Relaxed structures from a DFT study of these cases:
- a 2-atom Au cluster on bare α-Al2O3(0001)
- a single Au adatom on bare α-Al2O3(0001)
- a 3-atom Au cluster on bare α-Al2O3(0001)
- a 4-atom Au cluster on bare α-Al2O3(0001)
- a 5-atom Au cluster on bare α-Al2O3(0001)
- a 6-atom Au cluster on bare α-Al2O3(0001)

They can include metastable forms and reference structures, such as a clean host or a free molecule. Learned potentials proposed many of the starting structures, and made any amorphous part.

A slab (Al56AuO84, net moment 1 μB), relaxed in r2SCAN+rVV10 with the first 35 atoms held:
141
Lattice="12.5758 0 0 -6.2879 10.891 0 0 0 25.3" pbc="T T F"
Al 0.001 0 2
Al 8.085 1.556 2
Al 3.594 3.112 2
Al -0.897 4.668 2
Al 7.187 6.224 2
Al 2.696 7.78 2
Al -1.796 9.336 2
O 11.002 0.59 2.137
O 1.299 1.069 2.137
O 3.871 1.453 2.137
O 6.511 2.146 2.137
O 9.383 2.625 2.137
O -0.621 3.009 2.137
O 2.019 3.702 2.137
O 4.892 4.181 2.137
O 7.464 4.565 2.137
O -2.472 5.258 2.137
O 0.401 5.737 2.137
O 2.972 6.121 2.137
O 5.612 6.814 2.137
O -4.091 7.293 2.137
O -1.519 7.677 2.137
O 1.121 8.369 2.137
O 3.994 8.848 2.137
O 6.565 9.233 2.137
O -3.37 9.925 2.137
O -0.498 10.404 2.137
O 2.074 10.789 2.137
Al 5.39 1.038 3.002
Al 0.899 2.593 3.002
Al 8.984 4.149 3.002
Al 4.492 5.705 3.002
Al 0.001 7.261 3.002
Al -4.49 8.817 3.002
Al 3.594 10.373 3.002
Al 2.696 0.518 3.282
Al 10.779 2.074 3.281
Al 6.288 3.63 3.281
Al 1.798 5.188 3.283
Al -2.694 6.743 3.281
Al 5.389 8.298 3.282
Al 0.901 9.853 3.283
O 4.276 0.062 4.283
O 6.785 0.561 4.275
O 9.596 0.934 4.277
O -0.209 1.622 4.279
O 2.299 2.116 4.285
O 5.102 2.489 4.28
O 7.87 3.174 4.277
O 10.388 3.673 4.284
O 0.611 4.045 4.286
O 3.377 4.727 4.283
O 5.893 5.226 4.281
O 8.698 5.601 4.282
O -1.113 6.288 4.282
O 1.402 6.785 4.285
O 4.205 7.151 4.277
O 6.974 7.843 4.28
O -3.09 8.341 4.283
O -0.285 8.712 4.284
O 2.479 9.396 4.278
O 4.994 9.895 4.276
O -4.778 10.274 4.283
Al 12.57 0 5.165
Al 8.082 1.551 5.164
Al 3.598 3.11 5.178
Al -0.897 4.675 5.176
Al 7.185 6.224 5.174
Al 2.701 7.78 5.178
Al -1.794 9.336 5.178
Al 5.39 1.034 5.584
Al 0.904 2.595 5.574
Al 8.98 4.151 5.577
Al 4.49 5.704 5.583
Al 0.006 7.265 5.586
Al -4.489 8.817 5.582
Al 3.59 10.369 5.604
O 8.354 0.111 6.453
O 11.196 0.49 6.451
O 1.108 0.994 6.507
O 3.88 1.658 6.477
O 6.68 2.037 6.471
O 9.196 2.532 6.459
O -0.6 3.201 6.494
O 2.188 3.586 6.486
O 4.707 4.083 6.476
O 7.474 4.771 6.474
O -2.296 5.138 6.479
O 0.215 5.639 6.476
O 2.982 6.324 6.478
O 5.788 6.698 6.473
O 8.303 7.196 6.474
O -1.507 7.882 6.479
O 1.298 8.261 6.486
O 3.807 8.737 6.457
O 6.575 9.441 6.463
O -3.197 9.814 6.479
O -0.681 10.309 6.481
Al 10.759 2.063 7.43
Al 2.699 0.513 7.483
Al 6.29 3.628 7.473
Al 1.802 5.196 7.479
Al -2.693 6.744 7.477
Al 5.379 8.296 7.464
Al 0.92 9.859 7.486
Al 8.076 1.545 7.736
Al 6.275 10.867 7.739
Al 3.599 3.11 7.759
Al -0.9 4.667 7.762
Al 7.187 6.224 7.754
Al 2.705 7.801 7.765
Al -1.788 9.335 7.759
O 9.608 1.107 8.544
O 6.967 0.449 8.626
O 2.482 1.997 8.625
O 5.117 2.693 8.622
O 7.691 3.07 8.613
O -2.019 3.54 8.616
O 0.62 4.252 8.622
O 3.196 4.633 8.623
O 6.069 5.113 8.619
O 8.709 5.803 8.619
O -1.296 6.191 8.625
O 1.582 6.678 8.623
O 4.219 7.36 8.624
O 6.786 7.749 8.614
O -2.915 8.228 8.622
O -0.267 8.92 8.625
O 2.326 9.327 8.634
O 5.141 9.775 8.571
O -4.78 10.473 8.621
O -2.195 10.855 8.628
O -0.413 1.504 8.669
Al 0.907 2.591 8.683
Al 5.391 1.034 8.769
Al 8.983 4.143 8.752
Al 4.493 5.702 8.764
Al 0.005 7.261 8.764
Al -4.491 8.815 8.767
Al 3.611 10.376 9.045
Au 11.068 0.888 10.808

A slab (Al56AuO84, net moment 1 μB), relaxed in r2SCAN+rVV10 with the first 35 atoms held:
141
Lattice="12.5758 0 0 -6.2879 10.891 0 0 0 25.3" pbc="T T F"
Al 0.001 0 2
Al 8.085 1.556 2
Al 3.594 3.112 2
Al -0.897 4.668 2
Al 7.187 6.224 2
Al 2.696 7.78 2
Al -1.796 9.336 2
O 11.002 0.59 2.137
O 1.299 1.069 2.137
O 3.871 1.453 2.137
O 6.511 2.146 2.137
O 9.383 2.625 2.137
O -0.621 3.009 2.137
O 2.019 3.702 2.137
O 4.892 4.181 2.137
O 7.464 4.565 2.137
O -2.472 5.258 2.137
O 0.401 5.737 2.137
O 2.972 6.121 2.137
O 5.612 6.814 2.137
O -4.091 7.293 2.137
O -1.519 7.677 2.137
O 1.121 8.369 2.137
O 3.994 8.848 2.137
O 6.565 9.233 2.137
O -3.37 9.925 2.137
O -0.498 10.404 2.137
O 2.074 10.789 2.137
Al 5.39 1.038 3.002
Al 0.899 2.593 3.002
Al 8.984 4.149 3.002
Al 4.492 5.705 3.002
Al 0.001 7.261 3.002
Al -4.49 8.817 3.002
Al 3.594 10.373 3.002
Al 2.696 0.518 3.284
Al 10.78 2.075 3.284
Al 6.29 3.63 3.284
Al 1.796 5.187 3.283
Al -2.693 6.743 3.284
Al 5.391 8.299 3.283
Al 0.898 9.854 3.284
O 4.277 0.063 4.283
O 6.792 0.562 4.283
O 9.594 0.935 4.283
O -0.214 1.617 4.282
O 2.301 2.115 4.281
O 5.104 2.491 4.283
O 7.87 3.175 4.283
O 10.386 3.672 4.282
O 0.612 4.042 4.278
O 3.38 4.729 4.284
O 5.893 5.229 4.283
O 8.696 5.601 4.282
O -1.113 6.286 4.28
O 1.403 6.783 4.279
O 4.204 7.157 4.282
O 6.969 7.841 4.283
O -3.094 8.342 4.278
O -0.285 8.714 4.281
O 2.482 9.401 4.278
O 4.995 9.896 4.282
O -4.78 10.269 4.281
Al 0 -0.001 5.178
Al 8.085 1.557 5.178
Al 3.595 3.108 5.176
Al -0.894 4.669 5.173
Al 7.19 6.224 5.178
Al 2.691 7.783 5.163
Al -1.797 9.332 5.175
Al 5.392 1.035 5.585
Al 0.895 2.588 5.58
Al 8.987 4.151 5.584
Al 4.494 5.705 5.578
Al -0.003 7.264 5.605
Al -4.49 8.818 5.584
Al 3.593 10.377 5.585
O 8.373 0.103 6.483
O 11.176 0.479 6.48
O 1.114 0.976 6.48
O 3.883 1.663 6.48
O 6.684 2.033 6.481
O 9.2 2.533 6.48
O -0.605 3.216 6.481
O 2.194 3.584 6.472
O 4.706 4.093 6.487
O 7.476 4.774 6.478
O -2.295 5.149 6.476
O 0.221 5.631 6.46
O 2.98 6.327 6.478
O 5.779 6.699 6.485
O 8.298 7.201 6.479
O -1.523 7.894 6.461
O 1.309 8.259 6.469
O 3.813 8.755 6.474
O 6.575 9.44 6.48
O -3.201 9.815 6.479
O -0.681 10.31 6.481
Al 1.789 5.172 7.432
Al 2.696 0.517 7.477
Al 10.782 2.082 7.477
Al 6.295 3.63 7.478
Al -2.682 6.75 7.473
Al 5.392 8.302 7.477
Al 0.891 9.842 7.484
Al 2.699 7.801 7.73
Al -0.001 0.003 7.759
Al 8.086 1.553 7.76
Al 3.595 3.112 7.761
Al -0.893 4.689 7.757
Al 7.195 6.225 7.759
Al -1.791 9.328 7.755
O 6.965 0.445 8.626
O 9.607 1.144 8.627
O -0.4 1.527 8.626
O 2.471 2.009 8.623
O 5.114 2.697 8.626
O 7.691 3.081 8.623
O -2.009 3.569 8.622
O 0.63 4.262 8.619
O 3.182 4.65 8.616
O 6.074 5.115 8.623
O 8.714 5.81 8.622
O -1.287 6.214 8.607
O 1.537 6.688 8.578
O 4.199 7.365 8.621
O 6.785 7.749 8.624
O -2.916 8.23 8.628
O -0.279 8.906 8.62
O 2.296 9.301 8.628
O 5.164 9.784 8.623
O -4.77 10.478 8.626
O -2.195 10.858 8.62
Al 4.499 5.707 8.717
Al 5.39 1.036 8.765
Al 0.895 2.599 8.76
Al 8.989 4.152 8.766
Al -4.491 8.819 8.763
Al 3.591 10.377 8.774
Al -0.044 7.281 9.062
Au 1.454 6.508 10.857

A slab (Al56AuO84, net moment 1 μB), relaxed in PBEsol with the first 35 atoms held:
141
Lattice="12.5758 0 0 -6.2879 10.891 0 0 0 25.3" pbc="T T F"
Al 0.001 0 2
Al 8.085 1.556 2
Al 3.594 3.112 2
Al -0.897 4.668 2
Al 7.187 6.224 2
Al 2.696 7.78 2
Al -1.796 9.336 2
O 11.002 0.59 2.137
O 1.299 1.069 2.137
O 3.871 1.453 2.137
O 6.511 2.146 2.137
O 9.383 2.625 2.137
O -0.621 3.009 2.137
O 2.019 3.702 2.137
O 4.892 4.181 2.137
O 7.464 4.565 2.137
O -2.472 5.258 2.137
O 0.401 5.737 2.137
O 2.972 6.121 2.137
O 5.612 6.814 2.137
O -4.091 7.293 2.137
O -1.519 7.677 2.137
O 1.121 8.369 2.137
O 3.994 8.848 2.137
O 6.565 9.233 2.137
O -3.37 9.925 2.137
O -0.498 10.404 2.137
O 2.074 10.789 2.137
Al 5.39 1.038 3.002
Al 0.899 2.593 3.002
Al 8.984 4.149 3.002
Al 4.492 5.705 3.002
Al 0.001 7.261 3.002
Al -4.49 8.817 3.002
Al 3.594 10.373 3.002
Al 2.696 0.518 3.295
Al 10.78 2.075 3.295
Al 6.29 3.631 3.295
Al 1.796 5.187 3.294
Al -2.692 6.743 3.296
Al 5.391 8.299 3.295
Al 0.898 9.854 3.296
O 4.276 0.063 4.292
O 6.792 0.56 4.292
O 9.596 0.935 4.292
O -0.216 1.618 4.291
O 2.301 2.113 4.29
O 5.106 2.491 4.293
O 7.869 3.176 4.292
O 10.386 3.671 4.291
O 0.614 4.041 4.287
O 3.378 4.73 4.293
O 5.893 5.227 4.293
O 8.698 5.602 4.291
O -1.114 6.287 4.289
O 1.403 6.781 4.289
O 4.205 7.157 4.291
O 6.968 7.842 4.293
O -3.095 8.34 4.286
O -0.283 8.715 4.291
O 2.481 9.403 4.287
O 4.995 9.895 4.291
O -4.778 10.27 4.291
Al 0 -0.001 5.19
Al 8.085 1.557 5.191
Al 3.595 3.108 5.188
Al -0.894 4.669 5.186
Al 7.189 6.224 5.191
Al 2.69 7.784 5.176
Al -1.797 9.331 5.188
Al 5.392 1.034 5.598
Al 0.896 2.589 5.593
Al 8.988 4.151 5.597
Al 4.493 5.706 5.59
Al -0.003 7.264 5.62
Al -4.49 8.818 5.596
Al 3.593 10.377 5.597
O 8.375 0.102 6.503
O 11.175 0.479 6.499
O 1.114 0.977 6.499
O 3.884 1.661 6.499
O 6.683 2.033 6.5
O 9.201 2.534 6.499
O -0.604 3.214 6.501
O 2.192 3.584 6.491
O 4.706 4.095 6.505
O 7.478 4.772 6.497
O -2.296 5.149 6.496
O 0.222 5.629 6.477
O 2.981 6.326 6.498
O 5.778 6.698 6.505
O 8.299 7.202 6.499
O -1.524 7.895 6.478
O 1.309 8.26 6.487
O 3.815 8.758 6.493
O 6.577 9.439 6.499
O -3.203 9.815 6.499
O -0.679 10.31 6.501
Al 2.696 0.517 7.504
Al 10.782 2.082 7.503
Al 6.295 3.63 7.505
Al 1.788 5.173 7.461
Al -2.68 6.751 7.5
Al 5.392 8.302 7.504
Al 0.892 9.841 7.511
Al -0.001 0.003 7.785
Al 8.086 1.553 7.785
Al 3.594 3.113 7.786
Al -0.891 4.691 7.782
Al 7.195 6.225 7.785
Al 2.698 7.802 7.756
Al -1.79 9.326 7.78
O 3.174 4.647 8.648
O -1.294 6.211 8.641
O 1.541 6.686 8.611
O 6.973 0.439 8.659
O 9.608 1.155 8.661
O -0.409 1.522 8.66
O 2.479 2.002 8.657
Al 0.895 2.597 8.747
O 5.115 2.707 8.66
O 7.682 3.078 8.657
O -2 3.565 8.655
O 0.631 4.271 8.655
O 6.081 5.109 8.657
Al 4.498 5.707 8.703
O 8.716 5.82 8.655
O 4.201 7.375 8.654
O 6.776 7.745 8.658
O -2.908 8.224 8.663
O -0.277 8.913 8.653
O 2.288 9.298 8.663
O 5.173 9.779 8.658
O -4.769 10.487 8.659
O -2.204 10.853 8.654
Al 5.39 1.036 8.753
Al 8.99 4.152 8.754
Al -4.491 8.819 8.751
Al 3.592 10.378 8.762
Al -0.044 7.281 9.101
Au 1.419 6.525 10.928

A slab (Al56AuO84, net moment 1 μB), relaxed in rev-vdW-DF2 with the first 35 atoms held:
141
Lattice="12.5758 0 0 -6.2879 10.891 0 0 0 25.3" pbc="T T F"
Al 0.001 0 2
Al 8.085 1.556 2
Al 3.594 3.112 2
Al -0.897 4.668 2
Al 7.187 6.224 2
Al 2.696 7.78 2
Al -1.796 9.336 2
O 11.002 0.59 2.137
O 1.299 1.069 2.137
O 3.871 1.453 2.137
O 6.511 2.146 2.137
O 9.383 2.625 2.137
O -0.621 3.009 2.137
O 2.019 3.702 2.137
O 4.892 4.181 2.137
O 7.464 4.565 2.137
O -2.472 5.258 2.137
O 0.401 5.737 2.137
O 2.972 6.121 2.137
O 5.612 6.814 2.137
O -4.091 7.293 2.137
O -1.519 7.677 2.137
O 1.121 8.369 2.137
O 3.994 8.848 2.137
O 6.565 9.233 2.137
O -3.37 9.925 2.137
O -0.498 10.404 2.137
O 2.074 10.789 2.137
Al 5.39 1.038 3.002
Al 0.899 2.593 3.002
Al 8.984 4.149 3.002
Al 4.492 5.705 3.002
Al 0.001 7.261 3.002
Al -4.49 8.817 3.002
Al 3.594 10.373 3.002
Al 2.696 0.518 3.303
Al 10.78 2.075 3.303
Al 6.29 3.631 3.303
Al 1.796 5.187 3.302
Al -2.693 6.743 3.304
Al 5.391 8.299 3.303
Al 0.897 9.854 3.303
O 4.275 0.063 4.302
O 6.792 0.56 4.301
O 9.596 0.936 4.302
O -0.217 1.618 4.301
O 2.301 2.113 4.3
O 5.105 2.492 4.302
O 7.868 3.176 4.301
O 10.386 3.67 4.3
O 0.614 4.043 4.297
O 3.378 4.73 4.302
O 5.894 5.227 4.302
O 8.698 5.603 4.3
O -1.115 6.287 4.298
O 1.404 6.781 4.298
O 4.206 7.158 4.3
O 6.968 7.842 4.302
O -3.093 8.34 4.297
O -0.284 8.716 4.3
O 2.479 9.401 4.297
O 4.995 9.894 4.301
O -4.778 10.271 4.301
Al 0 -0.001 5.201
Al 8.085 1.557 5.202
Al 3.595 3.108 5.199
Al -0.895 4.669 5.197
Al 7.19 6.224 5.201
Al 2.691 7.783 5.187
Al -1.797 9.332 5.199
Al 5.392 1.035 5.618
Al 0.895 2.589 5.612
Al 8.987 4.151 5.617
Al 4.494 5.706 5.611
Al -0.004 7.264 5.635
Al -4.49 8.818 5.616
Al 3.593 10.377 5.617
O 8.37 0.102 6.521
O 11.176 0.482 6.517
O 1.117 0.974 6.517
O 3.88 1.661 6.517
O 6.684 2.036 6.518
O 9.202 2.53 6.517
O -0.609 3.215 6.517
O 2.194 3.588 6.509
O 4.709 4.091 6.523
O 7.474 4.772 6.515
O -2.295 5.151 6.514
O 0.223 5.63 6.497
O 2.978 6.326 6.514
O 5.781 6.702 6.522
O 8.302 7.199 6.517
O -1.523 7.892 6.499
O 1.307 8.262 6.507
O 3.816 8.754 6.511
O 6.573 9.439 6.517
O -3.2 9.818 6.517
O -0.678 10.309 6.519
Al 2.696 0.518 7.519
Al 10.782 2.082 7.519
Al 6.295 3.63 7.52
Al 1.789 5.173 7.477
Al -2.682 6.75 7.516
Al 5.392 8.302 7.519
Al 0.891 9.843 7.528
Al -0.001 0.003 7.804
Al 8.086 1.553 7.805
Al 3.595 3.113 7.806
Al -0.893 4.69 7.803
Al 7.195 6.225 7.804
Al 2.699 7.801 7.776
Al -1.791 9.328 7.801
O 1.537 6.689 8.635
O 6.97 0.444 8.69
O 9.607 1.15 8.69
O -0.404 1.524 8.688
O 2.477 2.006 8.686
O 5.114 2.704 8.689
O 7.686 3.079 8.685
O -2.004 3.567 8.685
O 0.63 4.266 8.681
O 3.178 4.648 8.678
O 6.079 5.112 8.686
O 8.713 5.816 8.685
O -1.291 6.212 8.668
O 4.2 7.371 8.684
O 6.78 7.746 8.687
O -2.911 8.227 8.691
O -0.279 8.911 8.682
O 2.292 9.299 8.69
O 5.17 9.782 8.686
O -4.77 10.483 8.688
O -2.2 10.856 8.684
Al 5.39 1.037 8.85
Al 0.896 2.598 8.844
Al 8.989 4.152 8.85
Al 4.499 5.707 8.808
Al -4.492 8.819 8.847
Al 3.592 10.377 8.857
Al -0.045 7.282 9.139
Au 1.404 6.548 11.012

A slab (Al56Au2O84), relaxed in r2SCAN+rVV10 with the first 35 atoms held:
142
Lattice="12.5758 0 0 -6.2879 10.891 0 0 0 25.3" pbc="T T F"
Al 0.001 0 2
Al 8.085 1.556 2
Al 3.594 3.112 2
Al -0.897 4.668 2
Al 7.187 6.224 2
Al 2.696 7.78 2
Al -1.796 9.336 2
O 11.002 0.59 2.137
O 1.299 1.069 2.137
O 3.871 1.453 2.137
O 6.511 2.146 2.137
O 9.383 2.625 2.137
O -0.621 3.009 2.137
O 2.019 3.702 2.137
O 4.892 4.181 2.137
O 7.464 4.565 2.137
O -2.472 5.258 2.137
O 0.401 5.737 2.137
O 2.972 6.121 2.137
O 5.612 6.814 2.137
O -4.091 7.293 2.137
O -1.519 7.677 2.137
O 1.121 8.369 2.137
O 3.994 8.848 2.137
O 6.565 9.233 2.137
O -3.37 9.925 2.137
O -0.498 10.404 2.137
O 2.074 10.789 2.137
Al 5.39 1.038 3.002
Al 0.899 2.593 3.002
Al 8.984 4.149 3.002
Al 4.492 5.705 3.002
Al 0.001 7.261 3.002
Al -4.49 8.817 3.002
Al 3.594 10.373 3.002
Al 2.695 0.516 3.282
Al 10.78 2.075 3.281
Al 6.291 3.626 3.279
Al 1.793 5.186 3.281
Al -2.692 6.744 3.281
Al 5.395 8.302 3.277
Al 0.896 9.857 3.282
O 4.284 0.068 4.277
O 6.792 0.567 4.28
O 9.589 0.935 4.279
O -0.216 1.617 4.278
O 2.297 2.116 4.277
O 5.097 2.504 4.293
O 7.87 3.173 4.275
O 10.388 3.671 4.28
O 0.61 4.046 4.279
O 3.38 4.729 4.29
O 5.893 5.232 4.275
O 8.704 5.592 4.265
O -1.103 6.284 4.283
O 1.421 6.779 4.301
O 4.191 7.155 4.285
O 6.963 7.83 4.278
O -3.085 8.34 4.276
O -0.281 8.709 4.286
O 2.478 9.404 4.281
O 4.986 9.897 4.272
O -4.777 10.267 4.269
Al 8.082 1.562 5.178
Al 3.572 3.099 5.194
Al -0.896 4.665 5.183
Al 7.214 6.213 5.165
Al 2.693 7.808 5.184
Al -1.796 9.34 5.183
Al -6.284 10.888 5.166
Al 4.495 5.699 5.508
Al 5.388 1.04 5.589
Al 0.892 2.586 5.587
Al 8.993 4.147 5.585
Al -0.003 7.255 5.593
Al -4.481 8.814 5.608
Al 3.594 10.388 5.579
O 8.298 7.164 6.431
O 6.555 9.458 6.415
O 8.373 0.099 6.484
O 11.169 0.481 6.475
O 1.114 0.97 6.473
O 3.88 1.671 6.485
O 6.685 2.038 6.479
O 9.197 2.528 6.475
O -0.613 3.215 6.479
O 2.184 3.577 6.476
O 4.705 4.146 6.524
O 7.48 4.769 6.458
O -2.295 5.147 6.48
O 0.225 5.64 6.491
O 5.727 6.68 6.491
O -1.51 7.881 6.487
O 1.311 8.239 6.485
O 3.803 8.751 6.477
O -3.178 9.821 6.453
O -0.679 10.313 6.481
O 3.069 6.296 6.584
Al 5.425 8.334 7.395
Al 2.682 0.483 7.49
Al 10.781 2.072 7.474
Al 6.307 3.632 7.499
Al 1.776 5.156 7.525
Al -2.715 6.764 7.493
Al 0.884 9.857 7.48
Al 7.21 6.226 7.747
Al -6.262 10.879 7.748
Al 8.084 1.559 7.757
Al 3.572 3.082 7.793
Al -0.914 4.671 7.761
Al 2.685 7.794 7.796
Al -1.835 9.325 7.772
Al 4.473 5.673 8.221
O 6.835 7.802 8.476
O 6.968 0.447 8.626
O 9.602 1.153 8.627
O -0.405 1.505 8.622
O 2.453 1.977 8.638
O 5.117 2.685 8.617
O 7.691 3.079 8.631
O -2.023 3.556 8.626
O 0.597 4.236 8.642
O 3.18 4.621 8.612
O 6.061 5.133 8.573
O 8.706 5.806 8.632
O -1.31 6.194 8.632
O 1.563 6.676 8.637
O -2.973 8.24 8.622
O -0.289 8.919 8.621
O 2.295 9.312 8.641
O 5.156 9.778 8.581
O -4.764 10.424 8.598
O -2.199 10.858 8.633
O 4.245 7.353 8.658
Al 5.391 1.029 8.778
Al 0.884 2.578 8.801
Al 8.984 4.151 8.797
Al -0.015 7.262 8.787
Al 3.59 10.391 8.756
Al -4.514 8.812 9.173
Au 5.361 7.853 10.543
Au 7.532 8.652 11.619

A slab (Al56Au2O84), relaxed in r2SCAN+rVV10 with the first 35 atoms held:
142
Lattice="12.5758 0 0 -6.2879 10.891 0 0 0 25.3" pbc="T T F"
Al 0.001 0 2
Al 8.085 1.556 2
Al 3.594 3.112 2
Al -0.897 4.668 2
Al 7.187 6.224 2
Al 2.696 7.78 2
Al -1.796 9.336 2
O 11.002 0.59 2.137
O 1.299 1.069 2.137
O 3.871 1.453 2.137
O 6.511 2.146 2.137
O 9.383 2.625 2.137
O -0.621 3.009 2.137
O 2.019 3.702 2.137
O 4.892 4.181 2.137
O 7.464 4.565 2.137
O -2.472 5.258 2.137
O 0.401 5.737 2.137
O 2.972 6.121 2.137
O 5.612 6.814 2.137
O -4.091 7.293 2.137
O -1.519 7.677 2.137
O 1.121 8.369 2.137
O 3.994 8.848 2.137
O 6.565 9.233 2.137
O -3.37 9.925 2.137
O -0.498 10.404 2.137
O 2.074 10.789 2.137
Al 5.39 1.038 3.002
Al 0.899 2.593 3.002
Al 8.984 4.149 3.002
Al 4.492 5.705 3.002
Al 0.001 7.261 3.002
Al -4.49 8.817 3.002
Al 3.594 10.373 3.002
Al 2.696 0.52 3.28
Al 10.781 2.073 3.279
Al 6.287 3.63 3.282
Al 1.798 5.188 3.281
Al -2.692 6.743 3.277
Al 5.388 8.3 3.282
Al 0.899 9.852 3.28
O 4.275 0.062 4.28
O 6.791 0.563 4.28
O 9.592 0.937 4.283
O -0.214 1.617 4.277
O 2.302 2.116 4.28
O 5.101 2.49 4.281
O 7.869 3.176 4.288
O 10.383 3.673 4.276
O 0.615 4.038 4.268
O 3.382 4.729 4.282
O 5.899 5.225 4.291
O 8.687 5.6 4.285
O -1.116 6.282 4.271
O 1.407 6.785 4.276
O 4.207 7.155 4.285
O 6.972 7.842 4.286
O -3.098 8.343 4.275
O -0.283 8.716 4.269
O 2.487 9.401 4.276
O 4.999 9.898 4.281
O -4.783 10.269 4.28
Al 0 0.006 5.177
Al 8.081 1.55 5.181
Al 3.593 3.111 5.18
Al -0.886 4.666 5.157
Al 7.182 6.228 5.18
Al 2.695 7.785 5.183
Al -1.79 9.334 5.164
Al 5.388 1.035 5.584
Al 0.903 2.596 5.581
Al 8.983 4.142 5.568
Al 4.484 5.705 5.587
Al 0.016 7.26 5.602
Al -4.492 8.825 5.571
Al 3.591 10.37 5.583
O 0.22 5.614 6.431
O -1.521 7.906 6.415
O 8.371 0.103 6.482
O 11.175 0.475 6.477
O 1.111 0.977 6.474
O 3.881 1.66 6.479
O 6.68 2.031 6.48
O 9.195 2.54 6.488
O -0.613 3.213 6.463
O 2.192 3.59 6.481
O 4.71 4.09 6.487
O 7.508 4.772 6.535
O -2.32 5.143 6.465
O 2.98 6.327 6.488
O 5.79 6.693 6.484
O 8.302 7.193 6.489
O 1.313 8.265 6.455
O 3.81 8.758 6.482
O 6.584 9.432 6.49
O -3.209 9.811 6.482
O -0.684 10.31 6.475
Al -2.647 6.768 7.37
Al 2.696 0.521 7.474
Al 10.783 2.076 7.469
Al 6.277 3.619 7.493
Al 1.775 5.209 7.49
Al 5.372 8.299 7.48
Al 0.888 9.822 7.487
Al -0.88 4.678 7.725
Al -1.77 9.325 7.748
Al -0.004 0.007 7.758
Al 8.073 1.534 7.759
Al 3.582 3.118 7.76
Al 7.175 6.229 7.772
Al 2.657 7.771 7.773
O -1.26 6.241 8.488
O 6.953 0.432 8.626
O 9.604 1.143 8.62
O -0.403 1.531 8.62
O 2.469 2.005 8.625
O 5.101 2.689 8.629
O 7.668 3.059 8.632
O -2.005 3.573 8.6
O 0.613 4.255 8.624
O 3.182 4.641 8.631
O 6.062 5.117 8.638
O 1.52 6.685 8.624
O 4.201 7.364 8.624
O 6.785 7.747 8.631
O -2.927 8.213 8.578
O -0.273 8.872 8.599
O 2.292 9.304 8.635
O 5.168 9.785 8.624
O -4.772 10.494 8.626
O -2.199 10.844 8.62
Al 8.979 4.112 8.682
O 8.719 5.81 8.706
Al -4.499 8.836 8.69
Al 5.381 1.029 8.774
Al 0.895 2.598 8.772
Al 4.482 5.707 8.771
Al 3.591 10.373 8.76
Al -0.021 7.258 9.16
Au -2.71 6.426 10.562
Au -0.511 7.128 11.63
